Relaxed structures from a DFT study of interstitial O in a stack of amorphous HfO2 between TaN(001) electrodes

They can include metastable forms and reference structures, such as a clean host or a free molecule. Learned potentials proposed many of the starting structures, and made any amorphous part.

A periodic cell (Hf57N65O115Ta65, net moment 1 μB), relaxed in HSE06:
302
Lattice="11.2093 0 0 0 11.2093 0 0.0931 0.4669 27.5963" pbc="T T T"
Ta 7.055 1.587 0.035
Ta 8.605 4.002 0.022
Ta 4.713 3.13 0.133
N 11 4.5 0.066
Ta 6.353 5.612 0.087
N 8.431 6.263 0.074
Ta 10.546 6.92 0.1
Ta 8.236 8.518 0.066
Ta 1 9.316 0.096
Ta 9.79 10.886 0.092
N 0.727 0.249 0.205
Ta 3.022 0.715 0.152
N 9.315 1.926 0.214
Ta 0.353 2.36 0.246
Ta 1.99 4.82 0.195
Ta 3.577 7.509 0.241
N 5.799 8.038 0.158
Ta 5.398 10.397 0.2
N 7.61 10.622 0.196
N 3.294 9.763 0.27
Ta 2.317 2.923 2.144
N 8.903 4.194 2.093
Ta 3.98 5.486 2.087
Ta 1.601 7.211 2.082
N 7.971 8.308 2.084
Ta 5.007 1.157 2.175
Ta 6.732 3.672 2.185
N 6.194 5.838 2.183
Ta 10.129 8.886 2.188
N 2.744 0.806 2.26
Ta 9.157 2.118 2.308
N 0.181 2.322 2.344
N 4.521 3.326 2.301
Ta 8.388 6.222 2.253
N 10.609 6.711 2.279
N 1.2 9.259 2.317
N 5.537 10.177 2.291
N 9.682 11.16 2.262
Ta 0.625 0.101 2.42
N 7.151 1.461 2.413
N 1.862 5.089 2.443
N 3.715 7.684 2.432
Ta 7.669 10.461 2.399
Ta 10.975 4.539 2.459
Ta 5.885 7.994 2.453
Ta 3.352 9.887 2.459
N 4.197 5.358 4.329
Ta 7.969 8.51 4.292
Ta 2.889 0.567 4.401
N 4.955 1.187 4.388
Ta 0.192 2.592 4.427
N 6.757 3.802 4.366
Ta 8.973 4.156 4.355
Ta 6.272 6.02 4.368
Ta 10.532 6.615 4.446
N 1.535 7.213 4.402
N 9.282 1.895 4.498
N 2.392 2.888 4.486
N 10.151 8.781 4.535
Ta 1.025 9.443 4.506
Ta 5.343 10.236 4.47
Ta 9.892 10.963 4.457
N 0.75 0.462 4.579
Ta 4.642 3.283 4.627
Ta 2.079 5.112 4.616
N 8.413 6.323 4.56
Ta 3.813 7.502 4.575
N 3.206 9.61 4.647
N 7.593 10.653 4.638
Ta 7.089 1.583 4.669
N 11.136 4.647 4.713
N 5.859 8.157 4.726
N 8.041 8.39 6.36
N 2.973 0.837 6.557
N 0.145 2.334 6.596
Ta 6.716 3.599 6.628
N 8.773 4.252 6.552
Ta 4.016 5.567 6.617
N 6.276 5.82 6.59
N 10.685 6.719 6.646
N 1.014 9.203 6.637
Ta 5.106 1.246 6.656
Ta 9.213 2.119 6.671
N 4.434 3.404 6.739
N 1.872 4.876 6.691
Ta 1.682 7.061 6.682
N 3.762 7.811 6.708
N 5.387 10.227 6.683
N 9.772 11.07 6.669
Ta 0.834 0.233 6.763
N 7.263 1.333 6.79
Ta 3.122 9.916 6.772
Ta 2.268 2.781 6.888
Ta 10.926 4.499 6.934
Ta 8.456 6.384 6.904
Ta 5.971 8.031 6.927
Ta 10.059 8.853 6.948
Ta 7.635 10.379 6.984
Ta 2.79 0.71 8.789
N 9.277 1.982 8.818
Ta 0.225 2.53 8.828
Ta 4.703 3.208 8.825
N 6.794 3.821 8.828
Ta 9.044 4.171 8.845
Ta 2.018 5.187 8.784
N 4.147 5.447 8.836
Ta 6.242 5.979 8.813
N 1.611 7.236 8.834
Ta 3.897 7.632 8.831
Ta 0.984 9.297 8.808
Ta 9.808 11.047 8.848
N 4.957 1.055 8.855
Ta 7.047 1.72 8.854
Ta 10.549 6.832 8.884
Ta 5.449 10.135 8.857
N 0.648 0.325 8.96
N 3.211 9.743 8.975
N 2.451 2.932 9.084
N 7.587 10.719 9.137
N 11.175 4.742 9.158
N 8.44 6.306 9.209
Ta 8.008 8.496 9.187
N 10.091 8.932 9.31
N 5.951 8.093 9.353
O 6.847 1.437 10.836
O 6.335 5.967 10.836
O 1.142 9.291 10.848
O 3.071 0.754 10.937
O 4.554 3.034 10.934
O 9.284 4.194 10.885
O 2.016 5.121 10.899
O 3.733 7.678 10.939
O 0.325 2.612 10.971
O 10.484 6.82 11.029
O 5.106 10.118 10.991
O 9.702 11.246 10.99
Hf 2.488 2.952 11.29
Hf 7.757 10.807 11.304
Hf 3.038 9.766 11.447
Hf 8.252 5.846 11.498
Hf 11.129 4.752 11.582
Hf 5.764 7.777 11.637
Hf 10.502 8.992 11.562
Hf 5.046 1.127 11.781
Hf 2.905 6.35 12.453
Hf 10.792 1.404 12.559
O 7.378 4.205 12.554
O 4.849 6.141 12.791
O 7.477 7.329 12.799
O 11.213 10.587 12.781
O 6.428 11.239 12.794
O 2.522 8.326 12.914
O 1.767 1.868 12.996
O 3.212 4.239 12.98
O 9.616 5.509 13.097
O 1.032 5.728 13.209
O 3.371 10.726 13.23
O 8.895 1.783 13.302
O 8.627 10.04 13.251
O 10.873 3.4 13.419
Hf 5.522 4.293 13.375
O 5.037 2.268 13.475
O 10.607 8.181 13.487
O 5.302 8.622 13.522
Hf 1.608 3.741 14.1
Hf 8.764 3.879 14.132
Hf 7.565 0.52 14.336
Hf 7.208 8.395 14.523
Hf 10.395 9.964 14.55
O 0.13 0.932 14.622
Hf 10.916 6.473 14.583
Hf 3.547 8.876 14.572
Hf 2.298 0.606 14.672
O 7.086 4.736 14.846
O 3.123 6.922 14.95
O 1.68 9.877 15.112
O 2.695 2.559 15.341
O 4.805 4.271 15.306
O 6.519 10.15 15.314
O 6.839 1.955 15.459
O 4.128 0.374 15.624
O 9.599 5.347 15.619
O 9.048 11.343 15.631
O 1.022 4.97 15.668
O 8.976 8.699 15.668
Hf 4.734 2.318 15.884
O 6.488 7.236 15.877
O 0.639 7.551 16.01
O 9.296 2.794 16.093
Hf 10.77 1.263 16.517
Hf 6.078 5.416 16.501
Hf 2.327 6.185 16.647
O 10.883 10.287 16.575
O 3.612 9.213 16.71
O 1.571 0.873 16.953
Hf 5.44 10.491 17.041
Hf 1.264 9.185 17.091
O 4.188 5.701 17.275
O 5.694 1.293 17.426
Hf 7.728 1.782 17.423
O 0.275 3.021 17.44
Hf 10.059 4.459 17.366
O 6.88 3.753 17.452
Hf 9.044 9.726 17.464
O 7.38 10.843 17.732
O 3.976 2.88 17.86
O 9.559 0.665 18.076
O 2.202 7.572 18.071
Hf 1.995 2.405 18.254
O 5.603 8.847 18.332
O 8.731 5.537 18.488
O 11.177 5.844 18.53
O 10.725 8.674 18.494
O 2.261 4.667 18.622
O 9.118 3.061 18.697
O 8.188 8.261 18.67
O 4.268 10.963 18.748
O 6.188 5.796 18.787
Hf 3.654 8.903 18.909
O 1.845 9.943 18.956
Hf 4.22 5.096 19.259
Hf 4.858 1.533 19.351
Hf 7.417 4.226 19.417
Hf 9.686 7.114 19.425
O 6.847 2.184 19.465
O 0.735 1.554 19.652
O 4.175 7.094 19.669
Hf 6.433 7.678 19.749
Hf 9.949 1.512 19.929
O 3.05 2.159 20.128
Hf 1.241 5.616 20.153
O 10.362 10.747 20.381
Hf 0.76 9.597 20.544
O 5.403 3.95 20.627
O 8.359 0.673 20.836
O 8.002 6.679 20.827
O 1.629 7.62 20.895
O 0.715 3.893 21.001
O 4.147 9.191 21.004
O 7.045 9.254 21.048
O 5.44 0.785 21.142
O 8.35 3.54 21.126
O 3.156 5.34 21.077
O 10.589 5.97 21.074
O 10.213 8.492 21.125
Hf 1.54 1.966 21.561
O 5.595 6.851 21.555
Hf 8.839 10.113 21.691
Hf 7.08 1.844 21.797
O 1.644 10.932 21.81
O 10.619 2.015 21.857
Hf 3.526 7.377 21.863
Hf 10.058 4.151 22.063
Hf 5.549 10.194 22.172
Hf 4.564 4.252 22.567
Hf 7.207 6.88 22.733
O 2.882 3.059 22.828
Hf 10.427 7.277 22.779
O 7.097 11.271 22.938
O 9.132 5.744 23.187
O 8.698 8.431 23.206
O 9.806 11.028 23.228
O 5.819 2.596 23.287
O 6.456 5.053 23.375
O 3.877 6.01 23.41
O 2.608 8.635 23.353
O 8.69 2.695 23.451
O 5.917 8.52 23.488
O 4.207 11.08 23.478
O 1.199 1.327 23.694
O 11.162 3.744 23.668
O 0.752 6.34 23.665
Hf 2.299 10.669 23.835
O 11.196 8.842 23.909
Hf 10.365 1.667 24.058
Hf 7.394 3.751 24.711
Hf 2.279 2.901 24.842
Hf 9.572 9.727 24.847
Hf 5.265 1.179 24.895
O 4.213 3.766 24.936
Hf 1.495 7.841 25.039
Hf 11.082 5.022 25.286
O 3.086 1.161 25.4
Hf 4.197 5.773 25.424
O 7.122 1.881 25.508
Hf 5.838 8.59 25.511
O 9.871 0.459 25.636
O 9.117 4.442 25.601
O 2.018 5.22 25.616
O 6.116 6.549 25.595
O 3.727 7.824 25.644
O 1.647 9.849 25.595
O 10.781 6.978 25.709
O 7.844 8.985 25.663
O 5.529 10.567 25.727
O 0.399 2.864 25.777
N 6.669 4.133 26.701
N 10.344 9.365 26.761
N 5.051 1.634 26.919
N 2.612 3.238 27.437
N 1.611 7.521 27.397
N 4.235 5.765 27.528

A periodic cell (Hf57N65O115Ta65, net moment 1 μB), relaxed in HSE06:
302
Lattice="11.2093 0 0 0 11.2093 0 0.0931 0.4669 27.5963" pbc="T T T"
Ta 7.071 1.602 0.013
Ta 8.622 4.026 0.032
Ta 3.067 0.742 0.125
Ta 4.731 3.133 0.128
N 11.025 4.532 0.096
Ta 6.371 5.628 0.095
N 8.453 6.285 0.084
Ta 10.575 6.927 0.111
Ta 8.256 8.539 0.057
Ta 0.979 9.368 0.075
Ta 9.798 10.918 0.077
N 0.75 0.279 0.177
N 9.345 1.948 0.216
Ta 2.019 4.888 0.225
N 5.83 8.051 0.164
Ta 5.419 10.426 0.19
N 7.627 10.637 0.181
Ta 0.405 2.402 0.26
Ta 3.619 7.523 0.265
N 3.314 9.788 0.276
N 8.909 4.22 2.107
Ta 4.004 5.516 2.113
N 8.012 8.344 2.081
Ta 10.154 8.915 2.142
Ta 5.038 1.196 2.163
Ta 2.343 2.944 2.153
Ta 6.75 3.689 2.193
N 6.214 5.855 2.191
Ta 1.675 7.214 2.19
N 1.203 9.28 2.242
N 2.79 0.837 2.253
Ta 9.169 2.142 2.302
N 4.541 3.356 2.301
Ta 8.401 6.258 2.271
N 10.631 6.745 2.284
N 5.517 10.211 2.285
N 9.703 11.161 2.273
Ta 0.661 0.148 2.416
N 7.168 1.488 2.413
N 0.198 2.368 2.365
N 3.771 7.729 2.435
Ta 5.917 8.024 2.442
Ta 7.661 10.49 2.396
Ta 10.972 4.568 2.485
N 1.866 5.08 2.454
Ta 3.34 9.922 2.454
N 4.23 5.377 4.333
Ta 7.972 8.548 4.282
Ta 2.906 0.606 4.411
N 4.975 1.211 4.384
Ta 0.199 2.627 4.446
N 6.764 3.829 4.375
Ta 8.986 4.18 4.376
Ta 6.295 6.046 4.376
Ta 10.535 6.641 4.442
N 1.539 7.261 4.426
N 9.292 1.928 4.49
N 2.398 2.92 4.505
N 10.149 8.826 4.467
Ta 1.042 9.473 4.462
Ta 5.37 10.266 4.473
Ta 9.911 11.002 4.467
N 0.77 0.498 4.588
Ta 2.109 5.151 4.628
N 8.425 6.353 4.575
Ta 3.806 7.511 4.567
N 3.225 9.637 4.63
N 7.611 10.691 4.639
Ta 7.104 1.605 4.675
Ta 4.649 3.308 4.659
N 11.152 4.681 4.735
N 5.842 8.175 4.708
N 8.041 8.458 6.334
N 2.974 0.868 6.565
N 0.16 2.378 6.615
Ta 6.737 3.637 6.642
N 8.798 4.29 6.589
Ta 4.034 5.607 6.624
N 6.291 5.849 6.609
N 10.677 6.769 6.647
N 1.006 9.224 6.574
Ta 5.096 1.306 6.653
Ta 9.206 2.131 6.668
N 1.892 4.917 6.713
Ta 1.671 7.092 6.684
N 3.724 7.831 6.72
N 5.386 10.293 6.676
N 9.774 11.114 6.651
Ta 0.843 0.253 6.774
N 7.249 1.374 6.816
N 4.454 3.456 6.777
Ta 3.124 9.945 6.751
Ta 2.291 2.829 6.917
Ta 8.442 6.457 6.92
Ta 5.968 8.082 6.855
Ta 10.052 8.912 6.91
Ta 10.944 4.554 6.96
Ta 7.618 10.431 6.991
Ta 2.795 0.818 8.803
N 4.958 1.101 8.843
N 9.279 2.028 8.828
Ta 0.236 2.581 8.845
Ta 4.716 3.278 8.829
N 6.814 3.861 8.828
Ta 2 5.22 8.825
N 4.153 5.515 8.843
Ta 6.276 6.051 8.832
N 1.629 7.289 8.81
Ta 1.009 9.372 8.752
Ta 9.809 11.09 8.821
Ta 7.026 1.76 8.885
Ta 9.05 4.202 8.891
Ta 10.573 6.856 8.868
Ta 3.964 7.694 8.858
N 3.224 9.807 8.945
Ta 5.476 10.096 8.868
N 0.655 0.399 8.963
N 2.479 3.018 9.14
N 7.597 10.749 9.142
N 11.158 4.781 9.203
N 8.475 6.329 9.173
Ta 8.034 8.525 9.162
N 10.127 8.957 9.23
N 5.991 8.108 9.626
O 1.131 9.35 10.782
O 3.037 0.849 10.929
O 6.836 1.463 10.864
O 6.471 5.849 10.88
O 3.692 7.754 10.949
O 0.327 2.665 10.956
O 9.195 4.26 10.951
O 1.971 5.186 10.966
O 10.475 6.862 11.023
O 5.075 10.248 10.96
O 9.726 11.27 10.966
O 4.599 3.129 11.109
Hf 7.77 10.833 11.292
Hf 2.452 3.02 11.38
Hf 8.41 6.083 11.428
Hf 3.014 9.811 11.372
Hf 10.486 9.117 11.5
Hf 11.116 4.781 11.647
Hf 5.721 7.633 11.68
Hf 5.009 1.058 11.794
Hf 10.812 1.424 12.513
O 4.758 6.059 12.635
Hf 2.815 6.463 12.569
O 0.094 10.655 12.738
O 7.495 7.343 12.788
O 6.448 11.206 12.806
O 2.477 8.477 12.875
O 1.698 1.919 13.017
Hf 5.328 4.125 13.031
O 7.286 4.197 13.126
O 3.071 4.263 13.09
O 9.563 5.591 13.147
O 8.708 10.036 13.178
O 3.402 10.805 13.159
O 8.924 1.719 13.301
O 10.811 3.393 13.312
O 10.71 8.271 13.347
O 0.958 5.795 13.362
O 4.941 2.145 13.508
O 5.332 8.625 13.483
Hf 8.92 3.811 14.233
Hf 7.63 0.477 14.314
Hf 1.481 3.816 14.289
Hf 7.235 8.362 14.489
Hf 3.583 9.052 14.477
Hf 10.511 10.001 14.497
O 0.099 0.942 14.642
Hf 10.715 6.663 14.566
O 3.287 7.009 14.644
Hf 2.281 0.649 14.655
O 5.322 4.221 15.13
O 1.65 9.895 15.088
O 2.826 2.506 15.236
O 6.592 10.076 15.316
O 10.66 4.806 15.39
O 6.875 1.873 15.451
O 9.172 8.432 15.532
O 9.058 11.135 15.624
O 4.143 11.429 15.581
Hf 4.79 2.283 15.813
O 8.248 4.965 15.813
O 6.495 7.166 15.778
O 1.938 4.74 15.949
O 0.79 7.437 15.899
O 9.266 2.583 16.101
Hf 2.716 6.369 16.442
Hf 6.329 5.342 16.52
Hf 10.791 1.188 16.577
O 3.552 8.993 16.64
O 10.926 10.226 16.579
O 1.604 0.933 16.889
Hf 5.448 10.386 17.014
Hf 1.257 9.049 17.063
Hf 9.894 4.37 17.256
O 4.371 5.621 17.262
O 5.674 1.176 17.378
Hf 7.703 1.655 17.436
O 0.209 3.014 17.38
Hf 9.066 9.625 17.389
O 6.743 3.573 17.54
O 7.374 10.729 17.72
O 3.978 2.794 17.8
O 9.528 0.543 18.091
O 2.198 7.449 18.114
Hf 1.973 2.49 18.21
O 5.574 8.74 18.291
O 10.692 8.552 18.391
O 8.664 5.446 18.514
O 11.096 5.714 18.535
O 8.176 8.193 18.625
O 9.053 2.945 18.667
O 4.252 10.844 18.692
O 2.318 4.534 18.765
O 6.241 5.748 18.84
Hf 3.632 8.813 18.908
O 1.821 9.873 18.903
Hf 4.809 1.429 19.282
Hf 4.253 5.04 19.258
Hf 7.375 4.099 19.427
Hf 9.663 7.007 19.396
O 6.823 2.024 19.508
O 0.641 1.602 19.594
O 4.204 7.032 19.674
Hf 6.441 7.633 19.748
Hf 9.87 1.444 19.944
O 3.005 2.035 20.06
Hf 1.228 5.581 20.094
O 10.353 10.684 20.336
Hf 0.778 9.545 20.52
O 5.41 3.883 20.637
O 8.028 6.723 20.859
O 1.631 7.583 20.873
O 8.342 0.61 21.023
O 0.722 3.873 21.032
O 4.107 9.155 20.991
O 5.368 0.715 21.113
O 8.353 3.461 21.109
O 3.185 5.316 21.111
O 10.578 5.925 21.068
O 10.249 8.431 21.076
O 7.033 9.287 21.054
Hf 1.515 1.93 21.495
O 5.609 6.854 21.561
Hf 8.888 9.981 21.634
Hf 6.966 1.82 21.788
O 10.605 1.961 21.843
Hf 3.524 7.327 21.846
O 1.61 10.877 21.783
Hf 10.055 4.108 22.053
Hf 5.495 10.169 22.176
Hf 4.504 4.25 22.598
Hf 7.204 6.862 22.747
Hf 10.43 7.223 22.747
O 2.861 2.973 22.763
O 9.125 5.71 23.186
O 8.722 8.402 23.18
O 9.71 10.975 23.21
O 6.782 11.42 23.167
O 5.769 2.636 23.291
O 2.587 8.566 23.347
O 8.679 2.703 23.447
O 6.444 5.056 23.39
O 3.882 6.045 23.429
O 5.942 8.511 23.494
O 4.129 11.004 23.476
O 0.725 6.265 23.648
O 1.16 1.255 23.693
O 11.123 3.69 23.676
Hf 2.239 10.588 23.821
O 11.221 8.805 23.863
Hf 10.311 1.612 23.992
Hf 7.422 3.776 24.709
Hf 5.367 1.091 24.797
Hf 2.288 2.773 24.779
O 4.075 3.838 24.845
Hf 9.601 9.68 24.833
Hf 1.531 7.745 25.016
Hf 11.1 5.01 25.277
O 3.111 1.113 25.398
Hf 4.196 5.798 25.443
O 7.169 1.902 25.505
Hf 5.858 8.579 25.511
O 9.906 0.44 25.609
O 9.138 4.475 25.614
O 6.136 6.552 25.608
O 7.872 8.974 25.648
O 1.636 9.774 25.603
O 2.018 5.553 25.683
O 10.815 6.991 25.72
O 3.756 7.855 25.671
O 5.539 10.54 25.747
O 0.501 2.965 25.799
N 6.669 4.149 26.693
N 10.353 9.373 26.761
N 5.089 1.653 26.856
N 2.645 3.291 27.435
N 1.622 7.608 27.541
N 4.267 5.787 27.554

A periodic cell (Hf57N65O114Ta65), relaxed in HSE06:
301
Lattice="11.2093 0 0 0 11.2093 0 0.0931 0.4669 27.5963" pbc="T T T"
Ta 7.07 1.593 0.017
Ta 8.619 4.012 0.031
Ta 3.063 0.731 0.127
Ta 4.729 3.123 0.132
N 11.02 4.518 0.088
Ta 6.368 5.621 0.096
N 8.449 6.273 0.077
Ta 10.565 6.92 0.114
Ta 8.252 8.529 0.061
Ta 0.978 9.355 0.076
Ta 9.796 10.907 0.085
N 0.748 0.264 0.185
N 9.342 1.939 0.221
Ta 2.018 4.872 0.218
N 5.829 8.041 0.162
Ta 5.416 10.417 0.191
N 7.625 10.631 0.187
Ta 0.402 2.386 0.26
Ta 3.618 7.513 0.261
N 3.312 9.777 0.276
Ta 2.343 2.924 2.148
N 8.901 4.208 2.105
Ta 3.999 5.495 2.103
N 8.002 8.334 2.084
Ta 5.034 1.179 2.171
Ta 6.749 3.674 2.191
N 6.214 5.845 2.196
Ta 1.68 7.197 2.184
Ta 10.149 8.899 2.15
N 1.201 9.262 2.244
N 2.786 0.816 2.257
Ta 9.173 2.126 2.313
N 4.538 3.34 2.295
Ta 8.407 6.252 2.267
N 10.636 6.729 2.28
N 5.521 10.198 2.283
N 9.703 11.148 2.277
Ta 0.66 0.13 2.425
N 7.168 1.472 2.416
N 0.201 2.35 2.368
N 1.858 5.059 2.439
N 3.774 7.706 2.437
Ta 7.668 10.471 2.401
Ta 10.964 4.551 2.483
Ta 5.915 8.016 2.452
Ta 3.339 9.898 2.456
N 4.225 5.351 4.321
Ta 7.976 8.517 4.293
Ta 2.897 0.576 4.412
N 4.968 1.177 4.402
N 6.771 3.812 4.367
Ta 8.981 4.151 4.376
Ta 6.293 6.02 4.382
Ta 10.536 6.618 4.437
N 1.538 7.237 4.428
N 9.29 1.896 4.501
Ta 0.195 2.602 4.45
N 2.394 2.894 4.499
N 10.153 8.804 4.486
Ta 1.045 9.449 4.468
Ta 5.37 10.228 4.472
Ta 9.908 10.979 4.471
N 0.763 0.472 4.604
Ta 4.667 3.285 4.638
Ta 2.1 5.119 4.61
N 8.427 6.324 4.581
Ta 3.803 7.484 4.577
N 3.228 9.612 4.643
N 7.61 10.661 4.642
Ta 7.099 1.584 4.683
N 11.144 4.655 4.734
N 5.843 8.143 4.719
N 8.048 8.416 6.352
N 2.969 0.847 6.566
N 0.156 2.349 6.623
Ta 6.731 3.617 6.631
N 8.787 4.266 6.582
Ta 4.021 5.581 6.609
N 6.284 5.817 6.615
N 1.016 9.202 6.601
Ta 5.092 1.273 6.681
Ta 9.213 2.113 6.677
N 4.441 3.431 6.731
N 1.882 4.885 6.683
N 10.669 6.737 6.651
Ta 1.665 7.061 6.688
N 3.724 7.803 6.722
N 5.395 10.26 6.683
N 9.772 11.078 6.679
Ta 0.844 0.227 6.794
N 7.254 1.329 6.813
Ta 3.142 9.915 6.769
Ta 2.277 2.804 6.913
Ta 8.432 6.415 6.942
Ta 5.974 8.05 6.863
Ta 10.056 8.871 6.937
Ta 10.925 4.53 6.958
Ta 7.617 10.388 7.014
Ta 2.806 0.717 8.789
N 9.297 1.997 8.824
Ta 0.245 2.558 8.85
Ta 4.756 3.227 8.782
N 6.819 3.835 8.828
Ta 2.005 5.176 8.787
N 4.143 5.478 8.823
Ta 6.272 6.02 8.838
N 1.616 7.248 8.81
Ta 3.96 7.664 8.844
Ta 0.992 9.341 8.79
Ta 9.854 11.044 8.849
N 4.974 1.043 8.882
Ta 7.048 1.724 8.871
Ta 9.031 4.181 8.872
Ta 10.549 6.827 8.875
Ta 5.479 10.065 8.883
N 0.676 0.374 8.992
N 3.219 9.752 8.973
N 2.509 2.944 9.095
N 11.148 4.748 9.207
Ta 8.034 8.494 9.21
N 7.621 10.723 9.157
N 8.449 6.309 9.256
N 10.117 8.911 9.289
N 5.983 8.067 9.636
O 1.123 9.308 10.838
O 3.073 0.794 10.947
O 6.885 1.454 10.868
O 1.967 5.078 10.924
O 6.349 5.821 10.922
O 0.395 2.671 11.007
O 4.64 3.096 11.047
O 9.21 4.203 10.967
O 3.675 7.699 10.95
O 5.049 10.158 11.011
O 9.784 11.253 10.996
O 10.475 6.805 11.051
Hf 2.558 2.862 11.22
Hf 7.842 10.823 11.298
Hf 3.009 9.755 11.439
Hf 11.067 4.807 11.53
Hf 8.266 5.922 11.56
Hf 10.491 9.014 11.594
Hf 5.708 7.681 11.707
Hf 5.087 1.019 11.765
Hf 2.819 6.383 12.445
Hf 10.851 1.39 12.569
O 4.734 6.097 12.747
O 7.464 7.36 12.825
O 0.051 10.59 12.82
O 6.488 11.183 12.786
Hf 5.372 4.147 12.947
O 3.097 4.191 12.948
O 2.454 8.342 12.913
O 1.807 1.893 13.003
O 7.34 4.37 12.964
O 9.637 5.562 13.161
O 1.015 5.658 13.189
O 8.694 10.032 13.242
O 3.374 10.717 13.235
O 8.971 1.759 13.274
O 5.007 2.167 13.449
O 10.949 3.418 13.36
O 10.611 8.175 13.493
O 5.279 8.617 13.542
Hf 1.613 3.718 14.178
Hf 7.641 0.54 14.309
Hf 8.927 3.89 14.255
Hf 7.236 8.449 14.523
Hf 3.536 8.864 14.549
O 0.203 1.005 14.644
Hf 10.979 6.432 14.597
Hf 10.458 9.934 14.576
Hf 2.374 0.638 14.696
O 3.105 6.902 14.889
O 5.324 4.28 15.023
O 1.686 9.918 15.113
O 2.823 2.654 15.34
O 6.555 10.195 15.288
O 6.922 1.978 15.44
O 4.19 0.454 15.626
O 9.1 11.323 15.616
O 8.074 4.91 15.745
O 1.109 4.988 15.675
O 8.993 8.697 15.694
O 6.45 7.271 15.816
Hf 4.854 2.406 15.879
O 9.398 2.734 16.027
O 0.638 7.563 16.011
Hf 10.812 1.268 16.543
Hf 6.277 5.426 16.463
Hf 2.419 6.176 16.642
O 10.925 10.295 16.613
O 3.635 9.217 16.656
O 1.633 0.948 16.925
Hf 5.451 10.488 17.005
Hf 1.306 9.168 17.067
Hf 9.996 4.514 17.179
O 4.248 5.552 17.156
O 5.714 1.271 17.405
Hf 7.736 1.74 17.408
O 0.256 3.087 17.395
O 6.643 3.63 17.538
Hf 9.078 9.735 17.482
O 7.394 10.823 17.71
O 3.977 2.869 17.86
O 2.261 7.57 18.041
O 9.546 0.658 18.083
Hf 1.97 2.46 18.247
O 5.623 8.83 18.304
O 8.712 5.522 18.436
O 11.159 5.82 18.489
O 10.787 8.664 18.535
O 9.038 3.037 18.572
O 2.286 4.686 18.577
O 6.223 5.81 18.747
O 8.223 8.278 18.684
O 4.306 10.937 18.728
Hf 3.688 8.902 18.907
O 1.886 9.956 18.904
Hf 4.274 5.055 19.192
Hf 4.861 1.519 19.318
Hf 7.413 4.171 19.367
Hf 9.692 7.057 19.396
O 6.888 2.076 19.509
O 0.618 1.615 19.604
O 4.205 7.06 19.614
Hf 6.451 7.67 19.734
Hf 9.821 1.535 19.949
O 3.003 2.083 20.079
Hf 1.241 5.586 20.11
O 10.314 10.74 20.325
Hf 0.717 9.553 20.423
O 5.425 3.903 20.593
O 8.014 6.681 20.811
O 1.635 7.59 20.83
O 8.335 0.633 21.031
O 8.443 3.45 21.026
O 0.723 3.881 21.001
O 3.179 5.304 21.035
O 10.591 5.953 21.047
O 4.134 9.17 20.985
O 5.4 0.764 21.129
O 10.231 8.456 21.099
O 7.043 9.287 21.073
Hf 1.502 1.887 21.506
O 5.605 6.868 21.525
Hf 8.888 10.013 21.648
O 1.58 10.875 21.749
Hf 7.004 1.869 21.808
Hf 3.525 7.342 21.812
O 10.609 1.98 21.852
Hf 10.074 4.135 22.05
Hf 5.509 10.2 22.184
Hf 4.488 4.239 22.581
Hf 7.197 6.868 22.722
O 2.84 2.971 22.755
Hf 10.428 7.244 22.758
O 9.116 5.723 23.154
O 8.713 8.405 23.186
O 9.713 10.993 23.222
O 6.794 11.434 23.178
O 5.759 2.647 23.289
O 2.58 8.551 23.324
O 8.648 2.71 23.411
O 6.443 5.061 23.36
O 3.871 6.033 23.386
O 5.935 8.513 23.486
O 4.112 11.006 23.462
O 0.715 6.263 23.64
O 1.149 1.242 23.693
O 11.116 3.695 23.68
Hf 2.219 10.561 23.788
O 11.216 8.812 23.877
Hf 10.305 1.634 24.006
Hf 7.403 3.785 24.712
Hf 5.36 1.09 24.805
Hf 2.285 2.766 24.781
O 4.069 3.843 24.816
Hf 9.593 9.692 24.844
Hf 1.527 7.741 25.022
Hf 11.1 5.004 25.292
O 3.118 1.119 25.399
Hf 4.189 5.796 25.428
O 7.166 1.908 25.499
Hf 5.856 8.572 25.508
O 9.897 0.448 25.616
O 9.132 4.462 25.602
O 6.131 6.542 25.594
O 1.644 9.77 25.592
O 2.014 5.54 25.671
O 10.813 6.983 25.718
O 3.748 7.847 25.656
O 7.866 8.976 25.651
O 5.53 10.534 25.74
O 0.489 2.941 25.793
N 6.662 4.146 26.695
N 10.352 9.367 26.761
N 5.091 1.646 26.859
N 2.645 3.281 27.422
N 4.264 5.777 27.538
N 1.618 7.596 27.532
